Relaxed structures from a DFT study of Al(iPr-amd)(C2H5) adsorbed on Al/Co-terminated CoAl(110)

They can include metastable forms and reference structures, such as a clean host or a free molecule. Learned potentials proposed many of the starting structures, and made any amorphous part.

A slab (Al57C10Co56H22N2), relaxed in rev-vdW-DF2 with the first 56 atoms held:
147
Lattice="13.9062 0 0 -4.6354 11.472 0 0 0 25" pbc="T T F"
Al 0 0 6
Al 6.953 0 6
Co 4.635 0.819 6
Co 11.589 0.819 6
Al 2.318 1.639 6
Al 9.271 1.639 6
Co 0 2.458 6
Co 6.953 2.458 6
Al 4.635 3.278 6
Al 11.589 3.278 6
Co 2.318 4.097 6
Co 9.271 4.097 6
Al 0 4.917 6
Al 6.953 4.917 6
Co -2.318 5.736 6
Co 4.635 5.736 6
Al 2.318 6.555 6
Al 9.271 6.555 6
Co 0 7.375 6
Co 6.953 7.375 6
Al -2.318 8.194 6
Al 4.635 8.194 6
Co 2.318 9.014 6
Co 9.271 9.014 6
Al 0 9.833 6
Al 6.953 9.833 6
Co -2.318 10.653 6
Co 4.635 10.653 6
Al 3.477 0 8.007
Al 10.43 0 8.007
Co 1.159 0.819 8.007
Co 8.112 0.819 8.007
Al 5.794 1.639 8.007
Al 12.747 1.639 8.007
Co 3.477 2.458 8.007
Co 10.43 2.458 8.007
Al 1.159 3.278 8.007
Al 8.112 3.278 8.007
Co -1.159 4.097 8.007
Co 5.794 4.097 8.007
Al 3.477 4.917 8.007
Al 10.43 4.917 8.007
Co 1.159 5.736 8.007
Co 8.112 5.736 8.007
Al -1.159 6.555 8.007
Al 5.794 6.555 8.007
Co 3.477 7.375 8.007
Co 10.43 7.375 8.007
Al 1.159 8.194 8.007
Al 8.112 8.194 8.007
Co -1.159 9.014 8.007
Co 5.794 9.014 8.007
Al -3.477 9.833 8.007
Al 3.477 9.833 8.007
Co 1.159 10.653 8.007
Co 8.112 10.653 8.007
Al 6.956 -0.001 10.017
Co 4.643 0.821 9.984
Co 11.58 0.822 9.98
Al 2.321 1.641 10.021
Al 9.264 1.635 10.005
Co 6.953 2.458 9.99
Al 4.637 3.284 10.003
Co 2.303 4.096 10.014
Co 9.264 4.089 9.981
Al 6.949 4.914 10.011
Co -2.31 5.717 10.026
Co 4.636 5.739 9.993
Al 2.336 6.567 9.983
Al 9.263 6.553 10.013
Co 0.013 7.375 9.965
Co 6.951 7.372 9.994
Al -2.316 8.199 10.004
Al 4.638 8.197 10.018
Co 2.32 9.015 9.996
Co 9.27 9.007 9.992
Al 0.005 9.835 10.004
Al 6.952 9.829 10.01
Co -2.32 10.658 9.985
Co 4.638 10.651 9.991
Al 9.269 11.467 10.009
Co -0.001 2.492 10.073
Al 11.589 3.284 10.058
Al -0.013 4.905 10.069
Co 1.166 0.777 11.938
Co 8.123 0.82 11.938
Co 10.375 2.431 11.941
Co 3.524 2.459 11.922
Co 5.785 4.1 11.936
Co 8.087 5.731 11.936
Co 1.203 5.781 11.919
Co 3.466 7.382 11.933
Co 10.439 7.36 11.932
Co -1.15 9.033 11.918
Co 5.804 9.011 11.939
Co 1.161 10.641 11.938
Co 8.104 10.638 11.933
Al 12.716 1.61 12.016
Al 10.363 4.893 12.048
Al -1.106 6.613 12.015
Al 5.817 1.629 12.126
Al 8.08 3.277 12.141
Al 3.474 4.928 12.109
Al 5.783 6.555 12.134
Al 1.148 8.196 12.148
Al 8.112 8.185 12.133
Al -3.478 9.809 12.105
Al 3.48 9.836 12.127
Al 5.79 11.449 12.126
Al -1.134 11.467 12.082
Al 1.217 3.259 12.251
Co -1.21 4.12 12.301
H 10.865 6.809 14.033
H 1.612 0.73 14.098
C -0.741 3.35 14.162
N 0.734 3.292 14.194
Al 0.761 5.339 14.161
N -1.128 4.698 14.285
H 12.543 1.272 14.415
H 3.39 2.648 14.36
H 11.295 2.466 14.791
H 2.874 7.594 14.812
C 12.372 2.265 14.86
H 10.768 4.505 14.948
C -2.586 6.584 15.02
C 1.338 1.015 15.142
H -1.695 7.224 15.131
C 11.665 5.11 15.186
C 1.421 2.538 15.28
C 2.888 2.957 15.3
H 0.352 0.591 15.354
H 3.012 4.045 15.404
H 3.602 6.167 15.549
C 2.806 6.918 15.683
H 2.071 0.528 15.804
C 1.417 6.277 15.791
H 10.581 6.88 15.779
H 12.659 2.182 15.921
H 0.671 7.062 16.015
H 3.416 2.468 16.132
H 0.96 2.838 16.244
H 1.382 5.58 16.65
H 3.065 7.51 16.576
C -1.845 4.888 16.655
H -1.52 3.864 16.869
H -1.034 5.573 16.938
H 11.194 5.104 17.296

A slab (Al57C10Co56H22N2), relaxed in rev-vdW-DF2 with the first 56 atoms held:
147
Lattice="13.9062 0 0 -4.6354 11.472 0 0 0 25" pbc="T T F"
Al 0 0 6
Al 6.953 0 6
Co 4.635 0.819 6
Co 11.589 0.819 6
Al 2.318 1.639 6
Al 9.271 1.639 6
Co 0 2.458 6
Co 6.953 2.458 6
Al 4.635 3.278 6
Al 11.589 3.278 6
Co 2.318 4.097 6
Co 9.271 4.097 6
Al 0 4.917 6
Al 6.953 4.917 6
Co -2.318 5.736 6
Co 4.635 5.736 6
Al 2.318 6.555 6
Al 9.271 6.555 6
Co 0 7.375 6
Co 6.953 7.375 6
Al -2.318 8.194 6
Al 4.635 8.194 6
Co 2.318 9.014 6
Co 9.271 9.014 6
Al 0 9.833 6
Al 6.953 9.833 6
Co -2.318 10.653 6
Co 4.635 10.653 6
Al 3.477 0 8.007
Al 10.43 0 8.007
Co 1.159 0.819 8.007
Co 8.112 0.819 8.007
Al 5.794 1.639 8.007
Al 12.747 1.639 8.007
Co 3.477 2.458 8.007
Co 10.43 2.458 8.007
Al 1.159 3.278 8.007
Al 8.112 3.278 8.007
Co -1.159 4.097 8.007
Co 5.794 4.097 8.007
Al 3.477 4.917 8.007
Al 10.43 4.917 8.007
Co 1.159 5.736 8.007
Co 8.112 5.736 8.007
Al -1.159 6.555 8.007
Al 5.794 6.555 8.007
Co 3.477 7.375 8.007
Co 10.43 7.375 8.007
Al 1.159 8.194 8.007
Al 8.112 8.194 8.007
Co -1.159 9.014 8.007
Co 5.794 9.014 8.007
Al -3.477 9.833 8.007
Al 3.477 9.833 8.007
Co 1.159 10.653 8.007
Co 8.112 10.653 8.007
Al 6.952 0 10.017
Co 4.634 0.818 9.993
Co 11.592 0.816 9.992
Al 2.318 1.641 10.011
Al 9.27 1.641 10.013
Co 0.001 2.459 9.991
Co 6.95 2.46 9.998
Al 4.633 3.276 10.018
Al 11.589 3.277 10.012
Co 2.314 4.098 9.992
Co 9.27 4.098 9.987
Al -0.001 4.917 10.016
Al 6.949 4.915 10.013
Co -2.316 5.737 9.992
Co 4.637 5.732 9.996
Al 2.318 6.557 10.02
Al 9.274 6.56 10.014
Co 0 7.375 9.997
Co 6.968 7.379 10.008
Al -2.318 8.195 10.016
Al 4.637 8.193 10.005
Co 2.319 9.013 9.995
Co 9.256 9.005 10.021
Al 0.002 9.831 10.015
Al 6.952 9.83 10.021
Co -2.312 10.655 9.988
Co 4.63 10.657 9.986
Al -4.633 11.469 10.014
Co 1.169 0.828 11.933
Co 8.109 0.831 11.94
Co 3.467 2.455 11.938
Co 10.435 2.454 11.934
Co -1.167 4.1 11.939
Co 5.79 4.093 11.948
Co 1.152 5.736 11.942
Co 3.497 7.38 11.944
Co 10.42 7.378 11.936
Co -1.15 9.012 11.941
Co 5.775 9.008 11.921
Co 1.157 10.648 11.94
Co 8.113 10.644 11.948
Co 8.133 5.731 11.955
Al 5.79 1.629 12.119
Al 12.752 1.643 12.108
Al 1.153 3.281 12.133
Al 8.121 3.296 12.117
Al 3.465 4.924 12.104
Al 10.424 4.915 12.101
Al -1.166 6.557 12.133
Al 5.821 6.557 12.099
Al 1.171 8.19 12.134
Al -3.461 9.835 12.078
Al 3.473 9.84 12.129
Al -1.157 11.471 12.133
Al 5.785 11.47 12.098
Al 8.073 8.178 12.396
H 8.172 10.701 14.205
H 5.558 4.184 14.292
Al 8.351 6.002 14.295
H 9.968 3.164 14.621
N 8.115 8.003 14.616
H 9.96 8.899 14.62
H 5.938 9.636 14.885
H 4.537 6.294 15.232
N 6.64 6.459 15.215
C 6.876 7.751 15.198
C 9.047 8.981 15.244
C 8.591 10.439 15.2
C 5.449 4.345 15.382
H -4.455 11.104 15.369
H 10.549 5.465 15.508
C 9.557 3.538 15.577
C 9.521 5.071 15.619
C 5.915 8.817 15.619
H 8.553 3.093 15.68
H 4.517 3.85 15.692
C 5.415 5.829 15.725
H 4.891 8.424 15.67
H 6.296 3.85 15.884
H 7.828 10.669 15.957
H 10.187 3.112 16.377
H 9.173 5.403 16.616
H 6.181 9.231 16.604
H 9.872 7.564 16.689
C 9.426 8.566 16.668
H -3.749 9.278 17.078
C 5.308 6.013 17.243
H 8.547 8.57 17.332
H 5.248 7.069 17.535
H 4.408 5.505 17.617
H 6.186 5.567 17.736

A slab (Al57C10Co56H22N2), relaxed in rev-vdW-DF2 with the first 56 atoms held:
147
Lattice="13.9062 0 0 -4.6354 11.472 0 0 0 25" pbc="T T F"
Al 0 0 6
Al 6.953 0 6
Co 4.635 0.819 6
Co 11.589 0.819 6
Al 2.318 1.639 6
Al 9.271 1.639 6
Co 0 2.458 6
Co 6.953 2.458 6
Al 4.635 3.278 6
Al 11.589 3.278 6
Co 2.318 4.097 6
Co 9.271 4.097 6
Al 0 4.917 6
Al 6.953 4.917 6
Co -2.318 5.736 6
Co 4.635 5.736 6
Al 2.318 6.555 6
Al 9.271 6.555 6
Co 0 7.375 6
Co 6.953 7.375 6
Al -2.318 8.194 6
Al 4.635 8.194 6
Co 2.318 9.014 6
Co 9.271 9.014 6
Al 0 9.833 6
Al 6.953 9.833 6
Co -2.318 10.653 6
Co 4.635 10.653 6
Al 3.477 0 8.007
Al 10.43 0 8.007
Co 1.159 0.819 8.007
Co 8.112 0.819 8.007
Al 5.794 1.639 8.007
Al 12.747 1.639 8.007
Co 3.477 2.458 8.007
Co 10.43 2.458 8.007
Al 1.159 3.278 8.007
Al 8.112 3.278 8.007
Co -1.159 4.097 8.007
Co 5.794 4.097 8.007
Al 3.477 4.917 8.007
Al 10.43 4.917 8.007
Co 1.159 5.736 8.007
Co 8.112 5.736 8.007
Al -1.159 6.555 8.007
Al 5.794 6.555 8.007
Co 3.477 7.375 8.007
Co 10.43 7.375 8.007
Al 1.159 8.194 8.007
Al 8.112 8.194 8.007
Co -1.159 9.014 8.007
Co 5.794 9.014 8.007
Al -3.477 9.833 8.007
Al 3.477 9.833 8.007
Co 1.159 10.653 8.007
Co 8.112 10.653 8.007
Al 6.956 0.001 10.012
Al 13.901 0.001 10.012
Co 4.637 0.819 9.982
Co 11.588 0.816 9.996
Al 2.315 1.647 10.011
Al 9.271 1.635 10.018
Co -0.002 2.458 9.993
Co 6.957 2.456 9.991
Al 4.638 3.279 10.009
Al 11.588 3.273 10.012
Co 2.318 4.101 9.993
Co 9.27 4.093 9.988
Al 0.003 4.911 10.012
Al 6.955 4.916 10.013
Co 4.642 5.735 9.988
Co 11.584 5.739 9.987
Al 2.325 6.556 10.012
Al 9.269 6.553 10.019
Co -0.007 7.392 10.004
Co 6.954 7.374 9.992
Al 4.635 8.194 10.011
Co 2.312 9.023 9.985
Co 9.274 9.007 9.993
Al 6.951 9.83 10.018
Co -2.309 10.64 10.003
Co 4.634 10.652 9.996
Al -2.309 8.202 10.057
Al -0.014 9.826 10.058
Co 1.16 0.819 11.93
Co 8.113 0.809 11.945
Co 10.435 2.447 11.939
Co 3.48 2.478 11.934
Co -1.164 4.086 11.937
Co 5.801 4.088 11.933
Co 1.166 5.739 11.935
Co 8.108 5.726 11.94
Co 3.499 7.371 11.933
Co 5.78 9.008 11.94
Co 8.107 10.653 11.943
Al -1.143 6.523 12.039
Co 10.418 7.36 11.961
Co 1.15 10.652 11.975
Al 3.482 0.038 12.061
Al 5.8 1.619 12.106
Al 12.752 1.633 12.139
Al 1.154 3.28 12.126
Al 8.113 3.271 12.128
Al 3.483 4.929 12.119
Al 10.423 4.89 12.099
Al 5.8 6.546 12.136
Al 1.206 8.191 12.071
Al 8.095 8.191 12.122
Al -3.502 9.848 12.066
Al 3.461 9.826 12.132
Al 5.795 11.462 12.129
Co -1.167 9.014 12.181
H 3.864 2.305 14.186
H 10.795 7.193 14.176
Al 0.494 10.276 14.22
H -0.493 7.064 14.45
N -1.103 9.033 14.419
H 7.998 0.041 14.709
H 10.094 9.292 14.901
C -1.815 10.07 15.023
C -2.532 7.005 15.106
C -1.162 7.689 15.072
N -1.104 11.176 15.054
H 11.511 5.916 15.184
C 3.948 2.114 15.274
H 2.037 1.155 15.37
H 5.01 1.926 15.502
H 2.454 9.227 15.502
C -3.213 9.949 15.545
C 1.893 10.169 15.645
H -3.699 10.933 15.583
C 3.073 0.944 15.696
C 2.871 11.35 15.686
H 3.637 3.034 15.79
H 6.998 0.823 15.939
H 10.757 7.328 15.956
H 3.673 11.203 16.429
C -0.551 7.716 16.477
H 0.498 8.036 16.453
H -3.22 9.523 16.561
H 1.377 10.082 16.619
H -0.593 6.707 16.915
H -1.106 8.393 17.147
C 3.111 0.778 17.221
H 4.14 0.569 17.55
H -2.168 11.428 17.565
H 2.772 1.703 17.709

A slab (Al57C10Co56H22N2), relaxed in rev-vdW-DF2 with the first 56 atoms held:
147
Lattice="13.9062 0 0 -4.6354 11.472 0 0 0 25" pbc="T T F"
Al 0 0 6
Al 6.953 0 6
Co 4.635 0.819 6
Co 11.589 0.819 6
Al 2.318 1.639 6
Al 9.271 1.639 6
Co 0 2.458 6
Co 6.953 2.458 6
Al 4.635 3.278 6
Al 11.589 3.278 6
Co 2.318 4.097 6
Co 9.271 4.097 6
Al 0 4.917 6
Al 6.953 4.917 6
Co -2.318 5.736 6
Co 4.635 5.736 6
Al 2.318 6.555 6
Al 9.271 6.555 6
Co 0 7.375 6
Co 6.953 7.375 6
Al -2.318 8.194 6
Al 4.635 8.194 6
Co 2.318 9.014 6
Co 9.271 9.014 6
Al 0 9.833 6
Al 6.953 9.833 6
Co -2.318 10.653 6
Co 4.635 10.653 6
Al 3.477 0 8.007
Al 10.43 0 8.007
Co 1.159 0.819 8.007
Co 8.112 0.819 8.007
Al 5.794 1.639 8.007
Al 12.747 1.639 8.007
Co 3.477 2.458 8.007
Co 10.43 2.458 8.007
Al 1.159 3.278 8.007
Al 8.112 3.278 8.007
Co -1.159 4.097 8.007
Co 5.794 4.097 8.007
Al 3.477 4.917 8.007
Al 10.43 4.917 8.007
Co 1.159 5.736 8.007
Co 8.112 5.736 8.007
Al -1.159 6.555 8.007
Al 5.794 6.555 8.007
Co 3.477 7.375 8.007
Co 10.43 7.375 8.007
Al 1.159 8.194 8.007
Al 8.112 8.194 8.007
Co -1.159 9.014 8.007
Co 5.794 9.014 8.007
Al -3.477 9.833 8.007
Al 3.477 9.833 8.007
Co 1.159 10.653 8.007
Co 8.112 10.653 8.007
Al 0.001 0.002 10.014
Co 4.633 0.825 9.986
Co 11.591 0.82 9.992
Al 2.317 1.642 10.016
Al 9.27 1.638 10.019
Co 0 2.46 9.996
Co 6.957 2.454 9.991
Al 4.638 3.278 10.012
Al 11.588 3.277 10.015
Co 2.317 4.097 9.993
Co 9.271 4.096 9.997
Al 0 4.919 10.017
Al 6.953 4.915 10.013
Co 4.635 5.739 9.985
Co 11.584 5.734 9.991
Al 2.312 6.554 10.011
Al 9.267 6.553 10.016
Co 0.013 7.387 10.021
Co 6.951 7.377 9.999
Al -2.314 8.193 10.014
Al 4.638 8.197 10.014
Co 2.308 9.002 10.005
Co 9.272 9.013 9.99
Al 0.003 9.835 10.021
Al 6.956 9.833 10.017
Co 4.639 10.649 9.995
Co -2.317 10.652 9.993
Al 2.319 11.47 10.005
Co 1.159 0.822 11.941
Co 8.103 0.802 11.944
Co 3.477 2.468 11.94
Co 10.433 2.462 11.942
Co -1.162 4.093 11.941
Co 5.804 4.093 11.93
Co 1.167 5.748 11.938
Co 8.099 5.73 11.942
Co 10.427 7.37 11.934
Co -1.151 9.013 11.948
Co 5.8 9.014 11.948
Co 1.17 10.669 11.922
Co 8.115 10.656 11.937
Co 3.466 7.353 11.95
Al 3.481 0.013 12.1
Al 10.426 0.012 12.102
Al 5.795 1.644 12.127
Al 12.75 1.639 12.132
Al 1.16 3.286 12.132
Al 8.113 3.265 12.136
Al 3.491 4.919 12.104
Al 10.422 4.918 12.134
Al -1.159 6.543 12.08
Al 5.77 6.547 12.127
Al 8.119 8.187 12.116
Al -3.48 9.835 12.108
Al 3.465 9.807 12.095
Al 1.185 8.228 12.394
H -1.214 9.01 14.204
H 5.793 9.215 14.237
Al 3.117 7.201 14.288
H -0.152 6.712 14.625
N 1.334 8.125 14.626
H 0.584 10.738 14.895
H 4.353 5.079 15.018
C 0.091 7.596 15.249
C -1.114 8.534 15.203
N 3.304 8.951 15.228
C 2.011 9.19 15.21
H 4.177 10.869 15.216
C 5.703 9.355 15.333
H -2.038 7.964 15.381
H 2.68 5.028 15.527
C 3.57 5.688 15.508
H 6.492 10.057 15.636
C 1.358 10.469 15.629
C 4.327 9.889 15.71
H 2.089 11.286 15.681
H 5.892 8.381 15.812
H -1.057 9.337 15.952
H 0.877 10.368 16.615
H 1.131 6.33 16.692
C 0.343 7.093 16.672
C 4.012 6.031 16.937
H 4.969 6.577 16.939
H -0.577 6.649 17.078
C 4.227 10.065 17.23
H 0.64 7.918 17.341
H 3.281 6.668 17.46
H 3.255 10.472 17.54
H 4.159 5.129 17.555
H 5.01 10.754 17.576
H 4.372 9.096 17.732
